Relaxed point defects in Dy5Lu3Ru2Sn2 (F-43m)

Each is one defect in a periodic cell, named by the atoms that it adds and removes. Nearby atoms may have rearranged, and its site needn't be the most stable one. Unless it was free, the lattice is the bulk crystal's, which may come from another functional.

One Dy vacancy (Dy19Lu12Ru8Sn8, net moment 0.6 μB), relaxed in r2SCAN:
47
Lattice="6.7299 0 6.7299 0 -6.7299 -6.7299 26.9197 0 0" pbc="T T T"
Lu 3.845 -6.636 -6.621
Dy 14.78 -5.41 -5.378
Ru 11.947 -5.223 -5.222
Sn 4.607 -4.505 -4.439
Lu 20.233 -6.686 -4.2
Dy 23.592 -5.978 -3.467
Dy 26.211 -3.455 -3.453
Dy 10.033 -5.948 -3.269
Dy 7.512 -3.426 -3.269
Dy 12.69 -3.37 -3.345
Lu 26.988 -6.661 -2.919
Sn 29.184 -4.466 -2.156
Sn 15.594 -4.596 -2.108
Sn 4.599 -2.131 -1.995
Ru 21.653 -5.267 -1.547
Dy 18.848 -5.408 -1.369
Ru 11.926 -1.534 -1.446
Dy 5.384 -5.514 -1.343
Dy 1.216 -1.346 -1.343
Ru 8.128 -5.332 -0.886
Dy 23.517 -3.403 -0.851
Dy 10.053 -3.407 -0.621
Lu 26.877 -4.267 -0.131
Lu 20.171 -2.591 -0.046
Lu 13.439 -4.102 0.062
Lu 6.824 -2.885 0.109
Lu 9.358 -0.021 0.062
Dy 16.824 -3.366 0.752
Dy 30.273 -3.376 0.784
Dy 25.568 -1.351 1.152
Ru 32.679 -5.346 1.37
Dy 12.131 -1.329 1.426
Ru 28.304 -0.971 1.37
Ru 14.966 -1.513 1.508
Sn 24.769 -4.558 2.104
Sn 22.362 -2.15 2.104
Sn 8.955 -2.123 2.291
Lu 6.61 -0.12 2.484
Dy 27.672 -3.327 3.263
Dy 30.194 -0.708 3.277
Dy 16.819 -0.77 3.385
Lu 13.458 -0.002 4.251
Sn 24.784 -2.135 4.461
Ru 32.107 -1.542 5.107
Dy 21.511 -1.342 5.361
Lu 29.383 -0.043 6.599
Lu 24.328 -0.019 6.684

One Lu vacancy (Dy20Lu11Ru8Sn8, net moment 0.6 μB), relaxed in r2SCAN:
47
Lattice="6.7299 0 6.7299 0 -6.7299 -6.7299 26.9197 0 0" pbc="T T T"
Dy 1.452 -5.491 -5.454
Ru 11.958 -5.269 -5.165
Sn 4.552 -4.581 -4.566
Lu 20.191 -6.72 -4.178
Dy 23.557 -5.96 -3.401
Dy 10.088 -5.994 -3.324
Dy 20.9 -3.387 -3.343
Dy 26.245 -3.392 -3.338
Sn 29.084 -4.546 -2.184
Sn 15.604 -4.605 -2.125
Sn 4.552 -2.164 -2.149
Ru 8.053 -5.164 -1.566
Ru 21.719 -5.25 -1.48
Ru 11.958 -1.565 -1.461
Dy 5.29 -5.4 -1.33
Dy 18.868 -5.419 -1.311
Dy 1.452 -1.276 -1.239
Dy 23.557 -3.329 -0.77
Dy 10.088 -3.406 -0.736
Lu 24.36 -6.703 -0.027
Lu 29.399 -6.713 -0.017
Lu 13.466 -4.077 0.013
Lu 26.932 -4.093 0.012
Lu 6.748 -2.746 0.001
Lu 20.191 -2.552 -0.01
Lu 9.347 -0.019 0.019
Dy 16.834 -3.359 0.748
Dy 30.278 -3.352 0.759
Dy 21.546 -5.377 1.328
Dy 25.537 -1.294 1.294
Dy 12.09 -1.354 1.354
Ru 32.225 -5.145 1.472
Ru 14.934 -1.487 1.487
Ru 28.272 -1.582 1.582
Sn 22.354 -2.138 2.138
Sn 24.752 -4.558 2.163
Sn 8.89 -2.179 2.179
Lu 6.748 -0.001 2.746
Dy 19.47 -3.345 3.345
Dy 14.176 -3.351 3.351
Dy 30.278 -0.759 3.352
Dy 16.834 -0.748 3.359
Lu 13.466 -0.013 4.077
Lu 26.932 -0.012 4.093
Sn 24.752 -2.163 4.558
Ru 32.225 -1.472 5.145
Dy 21.546 -1.328 5.377

One Ru vacancy (Dy20Lu12Ru7Sn8), relaxed in r2SCAN:
47
Lattice="6.7299 0 6.7299 0 -6.7299 -6.7299 26.9197 0 0" pbc="T T T"
Lu 9.191 -6.672 -6.661
Dy 1.366 -5.364 -5.349
Sn 18.026 -4.58 -4.577
Lu 20.284 -6.636 -4.284
Dy 23.57 -5.983 -3.358
Dy 10.092 -5.922 -3.364
Dy 7.538 -3.368 -3.364
Dy 26.156 -3.371 -3.362
Lu 13.467 -6.723 -2.573
Sn 15.611 -4.579 -2.153
Sn 29.088 -4.562 -2.154
Sn 18.019 -2.171 -2.141
Ru 21.6 -5.319 -1.52
Ru 25.429 -1.491 -1.479
Dy 18.829 -5.391 -1.369
Ru 8.225 -5.235 -1.384
Dy 5.388 -5.383 -1.338
Dy 1.347 -1.342 -1.338
Dy 10.068 -3.392 -0.813
Dy 23.542 -3.378 -0.77
Lu 10.881 -6.714 -0.003
Lu 26.902 -4.137 -0.023
Lu 6.746 -2.579 -0.003
Lu 20.176 -2.564 0.009
Lu 17.626 -0.014 0.009
Lu 13.518 -4.269 0.069
Dy 16.832 -3.357 0.788
Dy 30.272 -3.377 0.766
Dy 21.54 -5.38 1.335
Dy 12.105 -1.354 1.347
Dy 25.582 -1.337 1.343
Ru 18.764 -5.294 1.433
Ru 14.896 -1.425 1.433
Ru 32.182 -5.232 1.48
Ru 28.418 -1.468 1.48
Sn 11.307 -4.553 2.167
Sn 8.907 -2.153 2.167
Sn 22.34 -2.164 2.153
Lu 6.708 -0.022 2.588
Dy 19.382 -3.402 3.316
Dy 16.787 -0.807 3.316
Dy 27.667 -3.349 3.372
Dy 30.279 -0.764 3.368
Lu 26.92 0 4.175
Sn 11.315 -2.145 4.55
Dy 21.529 -1.361 5.361
Lu 29.513 -0.018 6.707

One Sn vacancy (Dy20Lu12Ru8Sn7), relaxed in r2SCAN:
47
Lattice="6.7299 0 6.7299 0 -6.7299 -6.7299 26.9197 0 0" pbc="T T T"
Lu 17.627 -6.722 -6.72
Dy 1.321 -5.409 -5.384
Ru 11.997 -5.28 -5.182
Sn 4.559 -4.563 -4.557
Sn 18.032 -4.556 -4.549
Lu 20.19 -6.729 -4.115
Dy 23.556 -5.975 -3.354
Dy 10.052 -5.941 -3.407
Dy 7.519 -3.408 -3.407
Dy 12.704 -3.375 -3.364
Dy 20.945 -3.363 -3.354
Dy 26.164 -3.374 -3.371
Lu 26.942 -6.708 -2.507
Sn 15.615 -4.575 -2.164
Sn 29.111 -4.539 -2.158
Sn 18.031 -2.158 -2.149
Ru 8.236 -5.224 -1.481
Ru 21.671 -5.248 -1.483
Ru 25.423 -1.496 -1.487
Dy 5.403 -5.426 -1.36
Dy 18.842 -5.399 -1.302
Dy 14.791 -1.348 -1.302
Dy 10.084 -3.376 -0.756
Dy 23.553 -3.367 -0.749
Lu 29.506 -6.713 0.005
Lu 13.43 -4.217 -0.014
Lu 26.936 -4.144 0.005
Lu 6.716 -2.566 -0.018
Lu 20.197 -2.563 0.01
Lu 9.243 -0.03 -0.014
Dy 16.81 -3.38 0.762
Dy 30.272 -3.377 0.794
Dy 21.54 -5.379 1.329
Dy 12.092 -1.368 1.281
Dy 25.603 -1.316 1.35
Ru 32.143 -5.211 1.455
Ru 14.91 -1.463 1.548
Ru 28.438 -1.507 1.455
Sn 8.897 -2.17 2.173
Sn 22.364 -2.158 2.181
Lu 6.705 -0.025 2.505
Dy 16.814 -0.756 3.366
Dy 30.276 -0.756 3.359
Lu 13.417 -0.043 4.108
Ru 18.693 -1.497 5.22
Dy 8.034 -1.327 5.37
Lu 10.894 -0.014 6.711
